Relaxed structures from a DFT study of the asymmetric 52.2° grain boundary (5 -11 3)/(-5 -9 7) (Σ31) in fluorite NiSi2

They can include metastable forms and reference structures, such as a clean host or a free molecule. Learned potentials proposed many of the starting structures, and made any amorphous part.

A form of the boundary (75 Ni and 150 Si atoms), relaxed in r2SCAN:
225
Lattice="6.5966 0 0.0055 1.0994 13.6878 -0.0057 -2.4665 2.0318 33.1026" pbc="T T T"
Ni 3.848 6.844 0
Si 2.756 11.174 0.058
Si 6.029 6.129 0.338
Ni 4.949 10.481 0.405
Si 2.736 1.105 0.593
Si 7.139 9.757 0.696
Ni 4.933 0.385 0.843
Si 3.837 4.719 1.012
Si 1.643 13.432 1.193
Ni 6.026 4.039 1.329
Si 4.95 8.361 1.356
Si 1.619 3.31 1.656
Ni 0.53 7.633 1.669
Si 6.004 11.985 1.823
Si 2.702 6.915 2.03
Ni 1.624 11.304 2.058
Si 6.035 1.909 2.297
Si 3.812 10.582 2.455
Ni 1.625 1.221 2.654
Si 0.505 5.544 2.768
Si 3.824 0.503 2.917
Ni 2.701 4.806 3.008
Si 1.635 9.168 2.987
Ni 3.8 8.462 3.33
Si 4.938 4.109 3.446
Si 2.674 12.787 3.568
Si 5.98 7.75 3.721
Ni 4.854 12.076 3.856
Si 2.747 2.711 4.112
Si 7.062 11.382 4.089
Ni 4.94 1.948 4.274
Si 3.82 6.342 4.35
Si 0.54 1.365 4.816
Ni 5.97 5.718 4.773
Si 4.935 9.928 4.832
Ni 0.524 9.277 4.909
Si 1.465 4.757 5.108
Si 5.946 13.576 5.285
Si 2.694 8.57 5.375
Ni 1.541 12.803 5.553
Si 3.793 12.168 5.977
Ni 1.816 2.717 6.237
Si 0.301 7.382 6.244
Si 1.597 10.649 6.324
Si 4.117 2.401 6.39
Si 2.578 6.403 6.429
Si 5.122 4.742 6.654
Ni 3.795 10.012 6.777
Si 1.517 0.521 7.146
Ni 4.877 13.778 7.327
Si 6.948 12.673 7.54
Si 0.249 3.455 7.642
Si 4.769 8.042 7.801
Si 5.656 1.436 8.187
Si 2.783 3.78 8.229
Ni 3.788 5.884 8.186
Si 1.588 9.708 8.435
Si 4.816 11.586 8.49
Ni 0.406 7.732 8.577
Si 5.969 5.724 8.883
Ni 3.747 9.603 9.182
Ni 1.558 13.603 9.158
Si 2.633 7.539 9.296
Si 3.702 1.716 9.52
Ni 0.396 11.389 9.48
Si 5.937 9.413 9.766
Ni 3.925 13.334 9.785
Si 0.414 3.551 10.028
Si 2.631 11.448 10.081
Si 3.725 5.409 10.4
Ni 5.837 1.614 10.483
Si 6.047 13.164 10.616
Ni 2.601 3.385 10.687
Si 0.435 7.264 10.825
Si 1.504 1.249 10.899
Ni 5.922 5.25 11.194
Si 3.741 9.107 11.321
Si 4.765 3.24 11.518
Ni 2.623 7.079 11.622
Si 0.437 10.96 11.703
Si 1.527 5.049 11.882
Si 3.79 12.819 12.03
Ni 5.942 8.919 12.078
Si 4.82 6.908 12.341
Ni 2.641 10.813 12.434
Si -0.68 0.963 12.613
Si 1.545 8.77 12.769
Si 2.615 2.808 12.935
Ni 5.941 12.617 12.944
Si 4.831 10.608 13.212
Ni 2.652 14.467 13.259
Si -0.676 4.671 13.421
Si 1.552 12.456 13.625
Ni 4.798 2.657 13.784
Si 2.625 6.529 13.858
Ni 1.529 4.486 14.149
Si 4.824 14.299 14.078
Si 5.932 8.383 14.314
Si 0.429 2.454 14.463
Ni 4.823 6.346 14.61
Si 2.644 10.252 14.701
Si 3.707 4.323 14.941
Ni 1.542 8.22 15.042
Si 5.937 12.093 15.179
Si 0.435 6.176 15.34
Ni 4.827 10.06 15.5
Si 2.644 13.941 15.548
Si 3.729 8.027 15.799
Ni 1.551 11.912 15.897
Si 4.814 2.116 16.03
Si 0.441 9.891 16.227
Si 1.525 3.962 16.425
Ni 4.823 13.776 16.374
Ni 0.434 1.927 16.732
Si 3.733 11.742 16.681
Si 4.817 5.813 16.879
Si 0.443 13.587 17.076
Ni 3.706 3.792 17.208
Si 1.528 7.677 17.307
Si 2.613 1.763 17.558
Ni 0.431 5.643 17.605
Si 4.823 9.527 17.765
Si -0.68 3.611 17.927
Ni 3.715 7.484 18.064
Si 1.551 11.381 18.165
Si 2.613 5.452 18.405
Ni 0.434 9.358 18.495
Si 4.828 13.25 18.642
Si -0.675 7.321 18.792
Si 0.433 1.404 19.028
Ni 3.729 11.217 18.957
Si 2.632 9.174 19.247
Ni 0.46 13.047 19.321
Si 3.705 3.248 19.48
Si -0.663 11.033 19.679
Ni 2.605 1.236 19.847
Si 0.426 5.095 19.893
Ni -0.684 3.086 20.162
Si 2.642 12.896 20.171
Si 3.712 6.934 20.336
Si 5.938 14.74 20.493
Ni 2.616 4.891 20.672
Si 0.437 8.795 20.765
Ni -0.685 6.784 21.028
Si 1.467 2.884 21.076
Si 3.731 10.654 21.224
Si 4.82 4.744 21.403
Ni 2.634 8.625 21.484
Si 0.493 12.463 21.587
Si 1.517 6.597 21.785
Ni -0.665 10.454 21.911
Si 3.753 14.454 22.207
Si 4.822 8.44 22.281
Ni 2.656 12.319 22.418
Si -0.789 2.54 22.49
Ni -0.58 14.089 22.622
Si 1.532 10.295 22.706
Si 2.626 4.256 23.024
Si 4.843 12.153 23.077
Ni 1.332 2.369 23.321
Si -0.679 6.29 23.34
Ni 4.862 4.315 23.626
Si 1.556 13.987 23.586
Si 2.625 8.165 23.809
Ni 3.7 2.1 23.947
Ni 1.511 6.1 23.924
Si -0.712 9.98 24.222
Ni 4.851 7.972 24.528
Si 0.441 4.118 24.616
Si 3.67 5.996 24.67
Ni 1.469 9.819 24.919
Si 2.474 11.924 24.876
Si -0.399 14.268 24.919
Si 0.488 7.662 25.305
Si 5.008 12.249 25.464
Si -1.69 3.031 25.566
Ni 0.381 1.925 25.779
Si 3.74 15.183 25.96
Ni 1.462 5.692 26.329
Si 0.135 10.962 26.451
Si 2.68 9.3 26.677
Si 1.14 13.303 26.716
Si 3.661 5.055 26.782
Si 4.956 8.321 26.862
Ni 3.441 12.987 26.868
Si 1.464 3.536 27.129
Ni 3.717 2.901 27.553
Si 2.563 7.134 27.731
Si -0.688 2.128 27.82
Si 3.793 10.947 27.998
Ni 4.733 6.427 28.196
Si 0.323 5.776 28.273
Ni -0.712 9.985 28.333
Si 4.717 14.339 28.289
Si 1.437 9.362 28.756
Ni 0.317 13.756 28.831
Si -1.805 4.322 29.017
Si 2.511 12.993 28.994
Ni 0.403 3.628 29.25
Si -0.722 7.953 29.385
Si 2.584 2.917 29.537
Si 0.319 11.594 29.66
Ni 1.457 7.242 29.775
Si 3.622 6.535 30.118
Ni 2.557 10.897 30.097
Si 1.433 15.201 30.188
Si 4.753 10.16 30.338
Ni 3.632 14.482 30.451
Si 1.446 5.121 30.651
Si -0.777 13.795 30.808
Ni 3.634 4.4 31.047
Si 2.555 8.789 31.076
Si -0.747 3.718 31.282
Ni 4.727 8.071 31.436
Si 3.638 12.393 31.45
Si 0.308 7.343 31.75
Ni -0.768 11.665 31.777
Si 3.614 2.272 31.912
Si 1.42 10.985 32.094
Ni 0.325 15.318 32.263
Si -1.882 5.947 32.409
Si 2.522 14.599 32.513
Ni 0.309 5.222 32.701
Si -0.772 9.574 32.768
Si 2.501 4.53 33.048

A form of the boundary (73 Ni and 146 Si atoms), relaxed in r2SCAN:
219
Lattice="6.5966 0 -0.0022 1.0994 13.6878 0.0002 0.2593 1.4948 32.4102" pbc="T T T"
Ni 0 0 0
Si 5.513 4.261 0.098
Si 3.289 12.998 0.315
Ni 1.11 3.577 0.408
Si 6.597 7.964 0.506
Si 3.303 2.866 0.717
Ni 2.204 7.295 0.834
Si 1.076 11.599 1.013
Si 4.376 6.501 1.181
Si 1.087 1.483 1.407
Ni 3.269 10.925 1.353
Si 5.466 10.207 1.637
Ni 3.271 0.79 1.728
Si 2.224 5.127 1.752
Si 6.555 13.742 2.042
Ni 4.389 4.345 2.094
Si 3.261 8.789 2.264
Si 6.619 3.653 2.548
Ni 5.46 8.072 2.499
Si 4.369 12.415 2.787
Si 1.082 7.417 2.877
Ni 6.56 11.659 3.088
Si 4.388 2.277 3.175
Ni 6.535 1.467 3.356
Si 5.495 5.905 3.423
Si 2.181 11.022 3.427
Ni 1.109 5.363 3.679
Si 2.147 0.996 3.849
Si 6.557 9.517 3.982
Si 3.175 4.429 4.141
Ni 2.16 8.887 4.324
Si 4.342 8.089 4.535
Si 1.096 13.175 4.533
Ni 0.921 3.166 4.774
Ni 3.314 12.505 4.842
Si 5.501 11.779 5.194
Ni 3.404 2.372 5.251
Si 2.21 6.69 5.269
Ni 4.409 5.96 5.368
Si 5.682 1.815 5.552
Si 6.684 5.126 5.755
Si 3.245 10.362 5.772
Ni 5.441 9.547 5.971
Si 3.306 0.297 6.276
Si 1.079 8.847 6.426
Ni 6.694 13.185 6.588
Si 1.788 2.871 6.72
Si 4.107 4.171 6.692
Si 5.483 7.351 6.763
Si 2.325 12.603 7.052
Ni 1.065 6.688 7.245
Si 6.58 11.009 7.449
Ni 2.181 10.39 7.822
Si 5.678 2.707 7.949
Si 4.24 9.317 7.926
Si 2.23 4.726 8.247
Si 4.524 0.615 8.321
Si 0.35 0.47 8.786
Ni 1.185 2.608 8.801
Si 5.685 6.407 8.89
Si 2.221 8.255 8.958
Ni 4.484 4.428 9.09
Si 3.349 2.443 9.465
Si 5.602 10.317 9.602
Ni 1.257 6.252 9.662
Si 2.467 11.904 9.754
Si 6.691 4.25 9.895
Ni 4.496 8.141 9.948
Si 3.436 6.11 10.284
Ni 1.233 9.95 10.286
Si 5.576 13.749 10.567
Si 6.704 7.983 10.65
Ni 4.478 11.788 10.914
Si 1.229 1.983 10.968
Si 3.384 9.771 11.143
Ni 1.251 13.609 11.145
Si 4.524 3.864 11.351
Si 6.748 11.612 11.482
Ni 3.446 1.824 11.724
Si 1.248 5.702 11.826
Si 3.404 13.469 11.981
Ni 6.712 3.673 12.156
Si 4.513 7.587 12.189
Si 5.648 1.61 12.377
Ni 3.449 5.525 12.573
Si 1.234 9.417 12.564
Si 2.328 3.497 12.876
Ni 6.714 7.396 12.941
Si 4.502 11.248 13.096
Si 5.631 5.356 13.312
Ni 3.403 9.213 13.428
Si 1.24 13.093 13.439
Si 2.311 7.197 13.728
Ni 6.727 11.074 13.78
Si 3.427 1.276 13.956
Si 5.616 9.057 14.138
Ni 3.41 12.945 14.289
Si 6.72 3.132 14.394
Si 2.313 10.906 14.569
Ni 5.644 1.076 14.652
Si 3.434 4.989 14.829
Si 5.626 12.747 14.981
Ni 2.325 2.96 15.154
Si 6.722 6.847 15.219
Si 1.22 0.928 15.468
Ni 5.633 4.811 15.583
Si 3.421 8.691 15.671
Si 4.538 2.766 15.86
Ni 2.313 6.661 16.003
Si 6.724 10.553 16.064
Si 1.221 4.631 16.346
Ni 5.631 8.523 16.408
Si 3.407 12.418 16.551
Si 4.523 6.493 16.739
Ni 2.312 10.373 16.828
Si 6.725 14.256 16.942
Si 1.222 8.337 17.191
Ni 5.62 12.224 17.256
Si 2.319 2.437 17.43
Si 4.51 10.195 17.581
Si 5.632 4.278 17.841
Ni 2.3 14.108 17.758
Si 1.224 12.052 18.017
Ni 4.535 2.239 18.121
Si 2.329 6.127 18.272
Si 4.517 13.908 18.454
Ni 1.217 4.11 18.631
Si 5.634 7.987 18.683
Si 6.704 2.09 18.971
Ni 4.542 5.971 18.982
Si 2.313 9.828 19.098
Si 3.443 3.936 19.314
Ni 1.23 7.788 19.469
Si 5.616 11.687 19.534
Si 6.71 5.767 19.846
Ni 4.495 9.659 19.838
Si 2.296 13.574 20.033
Si 3.431 7.597 20.222
Ni 1.232 11.511 20.254
Si 4.541 1.715 20.43
Si 6.696 9.482 20.585
Ni 4.499 13.359 20.686
Si 1.197 3.572 20.928
Si 3.421 11.32 21.059
Ni 6.694 1.575 21.265
Si 4.561 5.413 21.267
Si 6.715 13.2 21.443
Ni 3.466 3.396 21.496
Si 2.368 1.435 21.844
Si 1.24 7.201 21.76
Ni 6.712 5.233 22.124
Si 4.508 9.074 22.126
Ni 3.448 7.043 22.462
Si 1.254 10.934 22.515
Si 5.477 3.28 22.656
Ni 6.687 8.932 22.749
Si 2.343 4.867 22.808
Si 4.595 12.741 22.945
Ni 3.461 10.756 23.32
Si 5.723 6.929 23.452
Si 2.26 8.777 23.521
Ni 6.76 12.575 23.609
Si 7.595 14.714 23.624
Si 3.421 14.569 24.09
Si 5.715 10.458 24.163
Si 3.705 5.867 24.484
Si 2.267 12.477 24.461
Ni 5.763 4.793 24.588
Si 1.365 4.175 24.961
Ni 6.88 8.496 25.165
Si 5.619 2.581 25.358
Si 2.461 7.832 25.648
Si 3.838 11.013 25.719
Si 6.157 12.313 25.69
Ni 1.251 1.999 25.822
Si 6.866 6.337 25.984
Si 4.639 14.887 26.134
Ni 2.504 5.637 26.44
Si 4.699 4.822 26.638
Si 1.261 10.058 26.655
Si 2.262 13.369 26.858
Ni 3.536 9.224 27.042
Si 5.735 8.494 27.141
Si 2.443 3.405 27.217
Ni 4.54 12.812 27.159
Ni 4.63 2.679 27.568
Ni 7.024 12.018 27.636
Si 6.848 2.009 27.878
Si 3.602 7.095 27.875
Ni 5.784 6.297 28.086
Si 4.77 10.755 28.27
Si 1.387 5.667 28.428
Si 5.798 14.188 28.561
Ni 6.835 9.821 28.732
Si 5.764 4.162 28.983
Si 2.45 9.279 28.987
Ni 1.41 13.717 29.055
Si 3.557 12.907 29.236
Ni 1.384 3.525 29.323
Si 6.863 7.767 29.533
Si 3.576 2.769 29.624
Ni 2.485 7.112 29.912
Si 1.325 11.531 29.863
Si 4.683 6.395 30.146
Ni 3.555 10.839 30.316
Si 1.39 1.441 30.368
Si 5.72 10.057 30.658
Ni 4.674 14.394 30.682
Si 2.479 4.977 30.773
Si 6.857 13.701 31.003
Ni 4.675 4.259 31.058
Si 3.568 8.683 31.23
Si 6.869 3.585 31.398
Ni 5.741 7.889 31.576
Si 4.641 12.318 31.693
Si 1.348 7.22 31.904
Ni 6.835 11.607 32.002
Si 4.655 2.186 32.095
Si 2.431 10.923 32.312

A form of the boundary (75 Ni and 150 Si atoms), relaxed in r2SCAN:
225
Lattice="6.5966 0 -0.0027 1.0994 13.6878 -0.0006 -2.2454 1.6909 33.2054" pbc="T T T"
Ni 3.848 6.844 0
Si 2.738 11.177 0.059
Si 6.032 6.128 0.338
Ni 4.927 10.479 0.412
Si 2.741 1.102 0.578
Si 7.124 9.757 0.695
Ni 4.93 0.386 0.86
Si 3.856 4.723 1.002
Si 1.641 13.422 1.178
Ni 6.041 4.034 1.338
Si 4.943 8.36 1.367
Si 1.641 3.314 1.648
Ni 0.53 7.638 1.672
Si 5.978 11.982 1.837
Si 2.709 6.922 2.027
Ni 1.599 11.298 2.06
Si 6.032 1.905 2.302
Si 3.789 10.575 2.462
Ni 1.63 1.214 2.622
Si 0.527 5.547 2.762
Si 3.82 0.499 2.93
Ni 2.729 4.82 2.99
Si 1.629 9.169 3.007
Ni 3.801 8.455 3.35
Si 4.96 4.105 3.458
Si 2.636 12.786 3.57
Si 5.992 7.755 3.73
Ni 4.81 12.066 3.869
Si 2.78 2.717 4.062
Si 7.03 11.379 4.096
Ni 4.943 1.944 4.302
Si 3.842 6.333 4.36
Si 0.56 1.384 4.741
Ni 6.014 5.717 4.774
Ni 0.53 9.28 4.944
Si 4.927 9.924 4.858
Si 1.523 4.768 5.09
Si 5.862 13.587 5.312
Si 2.7 8.559 5.398
Ni 1.486 12.796 5.568
Si 3.739 12.145 5.995
Ni 1.945 2.751 6.182
Si 0.323 7.366 6.261
Si 1.587 10.653 6.374
Si 2.62 6.387 6.455
Si 4.353 2.375 6.553
Si 5.227 4.732 6.656
Ni 3.802 9.984 6.82
Si 1.369 0.672 7.009
Ni 4.725 13.723 7.398
Si 6.834 12.712 7.512
Si 0.296 3.293 7.616
Si 4.842 7.965 7.808
Ni 5.829 1.323 8.104
Si 2.803 3.747 8.214
Ni 3.855 5.827 8.191
Si 1.675 9.646 8.459
Si 4.835 11.527 8.531
Ni 0.491 7.667 8.614
Si 6.048 5.632 8.874
Ni 3.849 9.505 9.22
Si 2.717 7.445 9.334
Si 1.607 13.457 9.338
Si 3.926 1.498 9.413
Ni 0.497 11.394 9.515
Si 6.033 9.337 9.805
Ni 3.839 13.205 9.878
Si 0.496 3.319 9.991
Si 2.726 11.204 10.228
Si 3.825 5.254 10.386
Ni -0.588 1.343 10.565
Ni 2.745 3.186 10.596
Si 0.529 7.102 10.84
Si 5.983 13.009 10.751
Si 1.666 1.188 11.087
Ni 6.035 5.05 11.153
Si 3.836 8.935 11.361
Si 4.886 3.042 11.503
Ni 2.718 6.911 11.64
Si 1.641 4.856 11.848
Si 0.507 10.804 11.751
Ni 6.036 8.755 12.103
Si 3.833 12.645 12.15
Si 4.928 6.717 12.34
Ni 2.711 10.626 12.509
Si -0.592 0.777 12.7
Si 1.631 8.579 12.825
Si 2.723 2.658 12.936
Ni 6 12.431 13.014
Si 4.908 10.411 13.292
Si -0.587 4.503 13.414
Ni 2.744 14.306 13.363
Si 1.622 12.281 13.709
Ni 4.879 2.492 13.797
Si 2.711 6.37 13.883
Ni 1.62 4.321 14.136
Si 4.916 14.135 14.156
Si 6.021 8.22 14.357
Si 0.508 2.306 14.509
Ni 4.916 6.181 14.616
Si 2.732 10.073 14.779
Si 3.799 4.165 14.961
Ni 1.627 8.05 15.099
Si 6.025 11.913 15.254
Si 0.526 6.006 15.356
Ni 4.917 9.886 15.578
Si 2.738 13.775 15.634
Si 3.821 7.851 15.839
Ni 1.643 11.741 15.971
Si 4.899 1.956 16.059
Si 0.53 9.716 16.306
Si 1.612 3.807 16.437
Ni 4.929 13.603 16.433
Ni 0.508 1.776 16.772
Si 3.825 11.571 16.767
Si 4.907 5.662 16.898
Si 0.537 13.422 17.145
Ni 3.794 3.637 17.234
Si 1.616 7.528 17.365
Si 2.699 1.603 17.571
Ni 0.52 5.492 17.626
Si 4.911 9.372 17.848
Si -0.588 3.465 17.951
Ni 3.81 7.328 18.105
Si 1.638 11.213 18.244
Si 2.705 5.305 18.426
Ni 0.521 9.197 18.588
Si 4.929 13.072 18.695
Si -0.584 7.159 18.848
Si 0.521 1.243 19.049
Ni 3.817 11.057 19.069
Si 2.726 9.009 19.321
Ni 0.558 12.886 19.407
Si 3.814 3.097 19.495
Ni 2.693 1.072 19.841
Si 6.024 10.876 19.79
Si 0.529 4.967 19.913
Ni -0.563 2.947 20.19
Si 2.714 12.72 20.269
Si 3.805 6.799 20.379
Si 6.029 14.601 20.505
Ni 2.725 4.753 20.696
Si 0.509 8.661 20.864
Si 1.604 2.733 21.055
Ni -0.6 6.624 21.101
Si 3.796 10.522 21.356
Si 4.93 4.574 21.454
Ni 2.719 8.468 21.564
Si 0.551 12.336 21.701
Si 1.601 6.443 21.843
Ni -0.598 10.328 22.052
Si 3.771 14.19 22.117
Si 4.908 8.276 22.365
Si -0.546 2.37 22.454
Ni 2.691 12.192 22.608
Ni 6.025 14.035 22.64
Si 1.612 10.124 22.819
Si 2.711 4.174 22.976
Si 4.941 12.059 23.214
Ni 1.598 2.173 23.326
Si -0.597 6.041 23.4
Ni 4.94 3.984 23.689
Si 1.511 13.88 23.792
Si 3.83 1.921 23.866
Si 2.72 7.933 23.871
Ni 1.588 5.873 23.985
Si -0.611 9.746 24.33
Ni 4.946 7.712 24.591
Si 0.602 3.851 24.674
Si 3.762 5.732 24.745
Ni 1.582 9.551 25.014
Si 2.634 11.631 24.99
Ni -0.392 14.055 25.1
Si 0.595 7.413 25.397
Si 5.141 12.086 25.588
Si -1.397 2.666 25.693
Ni 0.711 1.655 25.806
Si 4.068 14.706 26.195
Ni 1.634 5.394 26.385
Si 0.21 10.646 26.548
Si 2.817 8.992 26.75
Si 1.084 13.004 26.651
Si 3.85 4.725 26.831
Si 5.114 8.012 26.943
Ni 3.492 12.627 27.023
Si 1.698 3.233 27.21
Ni 3.95 2.582 27.636
Si 2.736 6.819 27.807
Si -0.425 1.792 27.892
Si 3.914 10.61 28.114
Si 0.51 5.454 28.347
Ni 4.907 6.098 28.26
Ni -0.577 9.661 28.43
Si 4.877 13.994 28.464
Si 1.595 9.046 28.844
Ni 0.494 13.434 28.903
Si -1.593 4 29.109
Si 2.657 12.661 29.143
Ni 0.627 3.312 29.336
Si -0.555 7.623 29.474
Si 2.801 2.592 29.634
Si 0.477 11.273 29.746
Ni 1.636 6.923 29.855
Si 3.808 6.209 30.197
Ni 2.708 10.559 30.215
Si 1.616 14.88 30.275
Si 4.91 9.832 30.443
Ni 3.807 14.164 30.583
Si 1.648 4.803 30.742
Si -0.595 13.473 30.902
Ni 3.838 4.08 31.145
Si 2.728 8.456 31.178
Si -0.541 3.396 31.368
Ni 4.907 7.74 31.532
Si 3.796 12.064 31.556
Si 0.494 7.018 31.838
Ni -0.604 11.345 31.866
Si 3.796 1.956 32.027
Si 1.581 10.655 32.203
Ni 0.507 14.993 32.344
Si -1.687 5.621 32.51
Si 2.696 14.276 32.627
Ni 0.51 4.899 32.792
Si -0.595 9.251 32.866
Si 2.699 4.201 33.145

A form of the boundary (75 Ni and 150 Si atoms), relaxed in r2SCAN:
225
Lattice="6.5966 0 -0.0028 1.0994 13.6878 0.0037 -2.1015 2.1552 33.2656" pbc="T T T"
Ni 3.848 6.844 0
Si 2.76 11.174 0.068
Si 6.029 6.132 0.338
Ni 4.954 10.478 0.421
Si 2.727 1.101 0.572
Si 7.148 9.759 0.709
Ni 4.927 0.398 0.88
Si 3.832 4.721 0.984
Si 1.642 13.414 1.175
Ni 6.025 4.033 1.331
Si 4.958 8.357 1.371
Si 1.626 3.314 1.644
Ni 0.545 7.636 1.672
Si 6.006 11.983 1.842
Si 2.728 6.937 2.032
Ni 1.632 11.292 2.076
Si 6.004 1.912 2.307
Si 3.827 10.585 2.474
Ni 1.603 1.218 2.636
Si 0.527 5.551 2.727
Si 3.801 0.518 2.947
Ni 2.716 4.818 3
Si 1.647 9.158 3.02
Si 4.905 4.105 3.384
Ni 3.829 8.472 3.363
Si 2.685 12.764 3.554
Si 6.007 7.751 3.721
Ni 4.864 12.094 3.888
Si 2.7 2.713 4.115
Si 7.063 11.361 4.106
Ni 4.909 2.004 4.343
Si 3.815 6.35 4.374
Si 0.502 1.29 4.706
Ni 5.977 5.658 4.715
Si 4.947 9.942 4.881
Ni 0.539 9.252 4.962
Si 1.557 4.833 5.08
Si 5.917 13.607 5.332
Si 2.74 8.581 5.416
Ni 1.541 12.812 5.547
Si 5.96 3.376 5.902
Si 3.777 12.146 5.99
Ni 1.602 2.762 6.136
Si 0.276 7.449 6.393
Si 1.589 10.665 6.375
Si 2.533 6.452 6.534
Si 3.81 2.221 6.67
Si 5.338 5.428 6.844
Ni 3.808 10.022 6.836
Si 1.547 0.617 7.013
Ni 4.842 13.692 7.379
Si 6.94 12.725 7.503
Ni 0.438 4.093 7.878
Si 4.879 8.11 7.901
Si 2.679 3.919 8.309
Ni 3.802 6.011 8.284
Si 1.713 9.83 8.524
Si 4.904 11.669 8.607
Ni 0.497 7.903 8.757
Si 6.113 5.823 9.069
Si 1.674 13.749 9.197
Si 3.998 1.732 9.293
Ni 3.886 9.709 9.265
Si 2.731 7.654 9.413
Ni 0.57 11.624 9.546
Si 6.073 9.587 9.872
Ni 3.907 13.43 9.856
Si 0.585 3.61 10.024
Si 2.776 11.458 10.238
Ni -0.53 1.624 10.41
Si 3.891 5.438 10.469
Ni 2.817 3.4 10.725
Si 6.055 13.292 10.7
Si 1.715 1.417 11.045
Si 0.594 7.316 10.951
Ni 6.092 5.291 11.32
Si 3.895 9.146 11.407
Si 4.976 3.261 11.529
Ni 2.792 7.116 11.712
Si 0.578 11.06 11.776
Si 1.705 5.063 11.936
Ni 6.104 9.006 12.15
Si 3.896 12.894 12.128
Si 4.99 6.964 12.436
Ni 2.783 10.865 12.519
Si -0.519 1.055 12.614
Si 1.702 8.819 12.861
Si 2.806 2.874 12.997
Ni 6.068 12.711 12.987
Si 4.975 10.685 13.298
Ni 2.794 14.54 13.347
Si -0.51 4.729 13.526
Si 1.679 12.531 13.707
Ni 4.976 2.71 13.838
Si 2.791 6.587 13.948
Ni 1.708 4.539 14.221
Si 4.976 14.379 14.154
Si 6.088 8.46 14.396
Si 0.593 2.521 14.547
Ni 4.992 6.424 14.704
Si 2.785 10.32 14.792
Si 3.893 4.386 15.012
Ni 1.696 8.279 15.124
Si 6.076 12.177 15.242
Si 0.605 6.234 15.42
Ni 4.972 10.145 15.575
Si 2.796 14.016 15.635
Si 3.888 8.103 15.876
Ni 1.685 11.991 15.976
Si 4.989 2.184 16.098
Si 0.587 9.961 16.298
Ni 4.98 13.853 16.441
Si 1.705 4.027 16.505
Ni 0.6 2.001 16.823
Si 3.875 11.827 16.759
Si 4.993 5.892 16.966
Si 0.591 13.669 17.166
Ni 3.896 3.862 17.288
Si 1.693 7.751 17.388
Si 2.785 1.837 17.629
Ni 0.608 5.708 17.689
Si 4.976 9.619 17.845
Si -0.496 3.676 18.022
Ni 3.884 7.574 18.14
Si 1.687 11.467 18.252
Si 2.795 5.533 18.472
Ni 0.588 9.429 18.56
Si 4.987 13.332 18.717
Si -0.507 7.393 18.868
Ni 3.872 11.314 19.043
Si 0.604 1.474 19.11
Si 2.789 9.266 19.316
Ni 0.604 13.143 19.426
Si 3.901 3.322 19.557
Si 6.09 11.124 19.738
Ni 2.786 1.313 19.917
Si 0.606 5.168 19.966
Ni -0.488 3.143 20.277
Si 2.774 12.98 20.267
Si 3.878 7.034 20.403
Si 6.099 14.799 20.65
Ni 2.797 4.988 20.745
Si 0.59 8.889 20.828
Si 1.684 2.959 21.136
Ni -0.524 6.848 21.114
Si 3.875 10.79 21.328
Si 5.002 4.794 21.488
Ni 2.788 8.737 21.552
Si 0.604 12.592 21.735
Si 1.685 6.707 21.857
Ni -0.512 10.562 21.944
Si 3.865 14.436 22.219
Si 4.986 8.537 22.313
Ni 2.763 12.453 22.539
Si -0.474 2.562 22.564
Si 1.689 10.415 22.795
Ni 6.11 14.229 22.854
Si 2.805 4.395 23.026
Si 4.996 12.244 23.24
Ni 1.673 2.424 23.408
Si -0.492 6.266 23.392
Ni 5.01 4.229 23.718
Si 2.849 8.199 23.851
Ni 1.694 6.144 23.999
Si 1.582 14.121 23.971
Si 3.906 2.104 24.067
Si -0.533 10.031 24.195
Ni 5.084 7.95 24.507
Si 0.676 4.184 24.657
Si 3.868 6.023 24.74
Ni 1.778 9.842 24.98
Si 2.902 11.934 24.955
Si 0.701 7.743 25.363
Ni 5.142 11.76 25.386
Si -1.36 3.128 25.761
Ni 0.738 2.161 25.885
Si 4.033 15.237 26.251
Ni 1.772 5.831 26.428
Si 0.243 10.425 26.42
Si 1.77 13.632 26.594
Si 3.047 9.401 26.73
Si 3.991 5.188 26.889
Si 5.304 8.404 26.871
Ni 3.978 13.091 27.128
Si 1.803 3.707 27.274
Si -0.379 12.477 27.362
Ni 4.039 3.041 27.717
Si 2.84 7.272 27.848
Si -0.337 2.246 27.932
Si 4.023 11.02 28.184
Ni 5.041 6.601 28.302
Si 0.633 5.911 28.383
Ni -0.397 10.195 28.55
Si 5.078 14.564 28.558
Si 1.765 9.503 28.89
Ni 0.671 13.849 28.921
Si 2.881 13.14 29.149
Si -1.483 4.492 29.158
Ni 0.716 3.759 29.376
Si -0.427 8.102 29.543
Si 2.895 3.089 29.71
Ni 1.751 7.381 29.901
Si 0.675 11.748 29.88
Si 3.933 6.695 30.244
Ni 2.864 11.035 30.264
Si 1.779 15.336 30.317
Si 5.053 10.302 30.537
Ni 3.978 14.635 30.628
Si 1.753 5.268 30.79
Si -0.424 13.941 30.957
Ni 3.948 4.562 31.188
Si 2.852 8.916 31.232
Si -0.426 3.87 31.422
Ni 5.035 8.217 31.592
Si 3.955 12.539 31.62
Si 0.622 7.496 31.893
Ni -0.445 11.82 31.933
Si 3.938 2.439 32.089
Si 1.748 11.132 32.28
Ni 0.654 15.455 32.384
Si -1.568 6.094 32.555
Si 2.854 14.753 32.692
Ni 0.626 5.375 32.843
Si -0.449 9.721 32.926
Si 2.82 4.679 33.196
